Relaxed crystal structures

HfPd3 (Pm-3m), relaxed in PBE:
{"group": "Pm-3m", "cell": {"a": 4.015}, "sites": [["Hf", "1a", 0, 0, 0], ["Pd", "3c", 0, 0.5, 0.5]]}
